Relaxed structures from a DFT study of the aqueous equilibrium [W(OH)4(H2O)2] ⇌ [W(OH)5(H2O)]⁻ + H⁺

They can include metastable forms and fragments. Learned potentials proposed many of the starting structures.

A dissolved species with 12 outer waters (31 H, 18 O and 1 W atoms, charge -1, triplet), relaxed in B3LYP-D4 in a continuum of water:
50
pbc="F F F"
W -0.348 -0.486 -0.057
O -2.298 -0.642 0.734
O 1.562 -0.326 -0.943
O 0.326 -0.509 1.777
O -1.28 -0.607 -2.109
O -0.175 -2.483 -0.379
O -0.617 1.473 -0.327
H -1 -2.971 -0.177
H 0.179 2.054 -0.248
H 1.288 -0.689 1.898
H -0.848 -1.311 -2.652
H -2.899 -0.076 0.22
H 1.959 -1.199 -1.085
H -1.182 0.241 -2.617
O -0.517 1.362 3.542
H -1.477 1.144 3.502
H -0.133 0.693 2.919
O 1.529 3.148 0.17
H 1.184 3.378 1.065
H 2.244 2.489 0.32
O 0.161 -2.741 -3.04
H -0.349 -3.491 -3.382
H 0.125 -2.829 -2.051
O 0.352 3.753 2.612
H -0.417 4.307 2.412
H -0.028 2.899 2.951
O 2.22 -3.378 0.504
H 2.728 -3.613 -0.286
H 1.327 -3.099 0.164
O -3.069 0.365 3.083
H -2.765 -0.066 2.229
H -3.255 -0.37 3.685
O 1.824 1.041 -3.218
H 1.982 0.394 -3.921
H 1.735 0.497 -2.38
O 3.348 1.031 0.381
H 4.135 1.142 -0.173
H 2.687 0.511 -0.183
O -3.276 1.993 -0.444
H -3.47 2.056 -1.39
H -2.29 1.907 -0.398
O 3.039 -1.217 2.06
H 3.335 -0.474 1.491
H 2.864 -1.969 1.447
O -2.813 -3.241 0.48
H -3.43 -3.372 -0.255
H -2.735 -2.247 0.581
O -0.801 1.867 -3.104
H 0.149 1.655 -3.278
H -0.812 2.006 -2.132

A dissolved species with 12 outer waters (29 H, 17 O and 1 W atoms, charge -1, triplet), relaxed in B3LYP-D4 in a continuum of water:
47
pbc="F F F"
W 0.239 -0.708 0.343
O -0.54 0.726 1.656
O 1.486 -1.416 1.648
O -1.595 -1.379 0.297
O 0.801 0.688 -0.911
O 0.968 -2.16 -0.992
H 0.103 1.409 1.94
H 1.493 -1.024 2.557
H -2.21 -0.869 0.852
H 1.229 0.345 -1.734
H 1.505 -2.846 -0.556
O -0.083 -1.299 -4.764
H -0.337 -2.03 -4.137
H 0.172 -1.748 -5.584
O -1.347 2.363 -1.607
H -1.921 2.256 -0.811
H -0.592 1.758 -1.425
O -1.271 -0.224 4.001
H -1.68 0.502 4.496
H -1.067 0.157 3.09
O 1.437 -0.502 4.258
H 0.452 -0.415 4.323
H 1.664 -1.245 4.838
O -0.612 -3.189 -2.897
H -0.018 -2.844 -2.171
H -1.517 -3.093 -2.524
O 2.651 -3.759 0.959
H 2.123 -4.476 1.34
H 2.259 -2.93 1.335
O -0.004 4.714 -1.271
H -0.571 3.91 -1.404
H -0.47 5.244 -0.607
O 1.354 2.68 2.467
H 0.923 3.473 2.817
H 1.609 2.914 1.537
O -2.723 1.901 0.749
H -1.899 1.479 1.146
H -2.881 2.698 1.277
O 2.023 -0.704 -2.987
H 1.754 -1.374 -2.302
H 1.364 -0.834 -3.705
O 1.968 3.062 -0.155
H 1.342 3.728 -0.52
H 1.586 2.198 -0.444
O -3.026 -2.767 -1.554
H -3.601 -2.125 -1.996
H -2.538 -2.244 -0.868

A dissolved species with 12 outer waters (29 H, 17 O and 1 W atoms, charge -1, triplet), relaxed in B3LYP-D4 in a continuum of water:
47
pbc="F F F"
W -0.806 -1.013 0.07
O -1.528 0.183 1.631
O 0.45 -1.911 1.251
O -2.624 -1.675 -0.088
O -0.217 0.58 -0.902
O -0.151 -2.245 -1.518
H -0.817 0.733 2.01
H 0.491 -1.567 2.177
H -3.254 -1.266 0.53
H -0.019 0.529 -1.876
H -0.279 -3.184 -1.319
O 0.845 1.627 2.705
H 1.382 1.511 1.887
H 0.38 2.487 2.567
O -1.053 -1.734 -3.96
H -0.738 -1.993 -3.043
H -0.619 -2.356 -4.563
O 2.173 1.309 0.277
H 2.443 2.173 -0.066
H 1.344 1.089 -0.21
O -1.46 2.983 -0.349
H -0.967 2.153 -0.562
H -2.31 2.648 0.018
O 0.595 -0.904 3.88
H 0.667 0.029 3.58
H -0.367 -1.031 4.036
O 0.231 0.679 -3.573
H 1.202 0.526 -3.648
H -0.19 -0.166 -3.856
O -0.51 3.938 2.027
H -0.817 3.64 1.13
H 0.09 4.679 1.857
O 3.078 -2.405 0.498
H 2.988 -2.343 -0.477
H 2.158 -2.248 0.81
O -2.2 -1.209 3.78
H -2.034 -0.669 2.949
H -2.73 -0.638 4.355
O 2.397 -2.159 -2.221
H 2.556 -2.954 -2.751
H 1.418 -2.187 -1.981
O 2.951 0.174 -3.502
H 3.365 -0.025 -4.355
H 2.816 -0.706 -3.066
O -3.584 1.676 0.915
H -2.831 1.099 1.249
H -3.918 2.139 1.697

A dissolved species with 12 outer waters (29 H, 17 O and 1 W atoms, charge -1, triplet), relaxed in B3LYP-D4 in a continuum of water:
47
pbc="F F F"
W 0.126 -0.73 0.271
O -0.575 0.457 1.853
O 1.599 -1.276 1.411
O -1.596 -1.653 0.28
O 0.364 0.791 -0.929
O 0.854 -1.975 -1.262
H 0.051 0.46 2.601
H 1.685 -0.759 2.239
H -2.28 -1.257 0.863
H 0.632 0.609 -1.864
H 0.785 -2.924 -1.04
O -0.21 3.427 -0.85
H -0.913 3.575 -1.5
H -0.009 2.456 -0.905
O -1.141 3.016 1.722
H -0.944 2.027 1.737
H -0.86 3.292 0.818
O 1.147 0.409 -3.592
H 1.966 -0.057 -3.316
H 0.516 -0.322 -3.768
O -0.508 -1.903 -3.507
H 0.038 -1.952 -2.658
H -0.108 -2.552 -4.105
O 1.709 0.584 3.644
H 1.585 1.561 3.543
H 1.52 0.394 4.575
O -2.197 -3.411 -1.702
H -1.783 -2.951 -2.462
H -2.073 -2.767 -0.959
O 0.087 -4.734 -0.817
H -0.766 -4.387 -1.174
H 0.411 -5.345 -1.496
O -3.129 -0.166 2.228
H -3.55 0.669 1.932
H -2.16 0.077 2.238
O -3.845 2.483 1.413
H -2.908 2.769 1.55
H -4.357 2.981 2.068
O 3.115 -1.04 -2.223
H 2.313 -1.507 -1.828
H 3.737 -1.733 -2.486
O 1.234 3.255 3.153
H 0.363 3.272 2.684
H 1.11 3.809 3.938
O 3.276 1.258 -0.62
H 2.306 1.33 -0.546
H 3.383 0.441 -1.155

A dissolved species with 12 outer waters (29 H, 17 O and 1 W atoms, charge -1, triplet), relaxed in B3LYP-D4 in a continuum of water:
47
pbc="F F F"
W -0.318 0.064 -0.397
O -1.02 1.302 1.147
O 0.672 -1.049 0.845
O -2.21 -0.292 -0.759
O 0.641 1.528 -1.241
O 0.235 -1.177 -2.002
H -0.318 1.638 1.731
H 0.806 -0.699 1.765
H -2.823 0.164 -0.157
H 1.132 1.366 -2.083
H -0.002 -2.111 -1.857
O -0.286 -0.173 -4.39
H -0.155 -0.632 -3.506
H -0.189 -0.869 -5.057
O -2.818 0.16 2.69
H -3.492 0.826 2.891
H -2.154 0.624 2.09
O 0.882 3.857 0.137
H -0.079 4.037 0.228
H 0.886 3.034 -0.417
O 2.83 -1.364 -2.406
H 1.83 -1.31 -2.276
H 2.957 -1.978 -3.144
O -1.143 -0.465 4.738
H -1.269 0.17 5.459
H -1.817 -0.216 4.052
O 2.063 1.12 -3.62
H 2.543 0.335 -3.283
H 1.278 0.728 -4.068
O 1.204 -0.051 3.331
H 0.385 -0.159 3.872
H 1.247 0.905 3.115
O 1.255 2.665 2.579
H 1.179 3.142 1.71
H 0.902 3.281 3.238
O -2.582 -3.086 -0.736
H -1.679 -3.422 -0.909
H -2.485 -2.109 -0.754
O 0.034 -4.035 -1.262
H 0.267 -4.606 -2.008
H 0.893 -3.78 -0.838
O -1.941 3.67 0.35
H -1.673 2.756 0.661
H -2.388 4.075 1.108
O 2.293 -3.01 -0.07
H 1.735 -2.299 0.342
H 2.693 -2.555 -0.839
